Relaxed crystal structures

Bi6TaO12 (R-3), relaxed in r2SCAN+rVV10:
{"group": "R-3", "cell": {"a": 10.266, "c": 9.407}, "sites": [["Bi", "18f", 0.0471, 0.2441, 0.661], ["Ta", "3a", 0, 0, 0], ["O", "18f", 0.0428, 0.1783, 0.8825], ["O", "18f", 0.0393, 0.2035, 0.3855]]}

Na12LiIn6 (R-3), relaxed in r2SCAN+rVV10:
{"group": "R-3", "cell": {"a": 11.196, "c": 14.602}, "sites": [["Na", "18f", 0.0405, 0.1947, 0.8098], ["Na", "18f", 0.0636, 0.836, 0.4156], ["Li", "3a", 0, 0, 0], ["In", "18f", 0.0474, 0.4567, 0.7018]]}

Au12HgSn6 (R-3), relaxed in r2SCAN+rVV10:
{"group": "R-3", "cell": {"a": 11.833, "c": 10.193}, "sites": [["Au", "18f", 0.0134, 0.1434, 0.3828], ["Au", "18f", 0.0566, 0.4996, 0.6671], ["Hg", "3a", 0, 0, 0], ["Sn", "18f", 0.0295, 0.767, 0.2367]]}

Y6TaO12 (R-3), relaxed in r2SCAN+rVV10:
{"group": "R-3", "cell": {"a": 9.759, "c": 9.276}, "sites": [["Y", "18f", 0.0492, 0.2603, 0.6498], ["Ta", "3a", 0, 0, 0], ["O", "18f", 0.0364, 0.2229, 0.4004], ["O", "18f", 0.0403, 0.1921, 0.8887]]}

NiCu6Zn12 (R-3), relaxed in r2SCAN+rVV10:
{"group": "R-3", "cell": {"a": 8.849, "c": 10.813}, "sites": [["Ni", "3a", 0, 0, 0], ["Cu", "18f", 0.0248, 0.4347, 0.703], ["Zn", "18f", 0.0335, 0.1848, 0.8167], ["Zn", "18f", 0.0611, 0.8479, 0.4115]]}

Na12LiTl6 (R-3), relaxed in r2SCAN+rVV10:
{"group": "R-3", "cell": {"a": 11.283, "c": 14.52}, "sites": [["Na", "18f", 0.0419, 0.1942, 0.8114], ["Na", "18f", 0.0613, 0.8351, 0.4143], ["Li", "3a", 0, 0, 0], ["Tl", "18f", 0.0443, 0.4526, 0.7087]]}

Li6MgPd12 (R-3), relaxed in r2SCAN+rVV10:
{"group": "R-3", "cell": {"a": 11.842, "c": 6.642}, "sites": [["Li", "18f", 0.0334, 0.2731, 0.3281], ["Mg", "3a", 0, 0, 0], ["Pd", "18f", 0.0189, 0.1437, 0.6656], ["Pd", "18f", 0.0682, 0.5652, 0.6681]]}

Li6CuIn12 (R-3), relaxed in r2SCAN+rVV10:
{"group": "R-3", "cell": {"a": 10.502, "c": 12.547}, "sites": [["Li", "18f", 0.0299, 0.4293, 0.7087], ["Cu", "3a", 0, 0, 0], ["In", "18f", 0.0286, 0.1857, 0.8308], ["In", "18f", 0.0451, 0.8469, 0.4044]]}

Sm6BiO12 (R-3), relaxed in r2SCAN+rVV10:
{"group": "R-3", "cell": {"a": 10.105, "c": 9.555}, "sites": [["Sm", "18f", 0.0485, 0.2589, 0.6489], ["Bi", "3a", 0, 0, 0], ["O", "18f", 0.0374, 0.2234, 0.4006], ["O", "18f", 0.0437, 0.1994, 0.89]]}

Pd12Cu6Sb (R-3), relaxed in r2SCAN+rVV10:
{"group": "R-3", "cell": {"a": 11.768, "c": 6.66}, "sites": [["Pd", "18f", 0.013, 0.1422, 0.6626], ["Pd", "18f", 0.0651, 0.5599, 0.6715], ["Cu", "18f", 0.034, 0.2805, 0.33], ["Sb", "3a", 0, 0, 0]]}
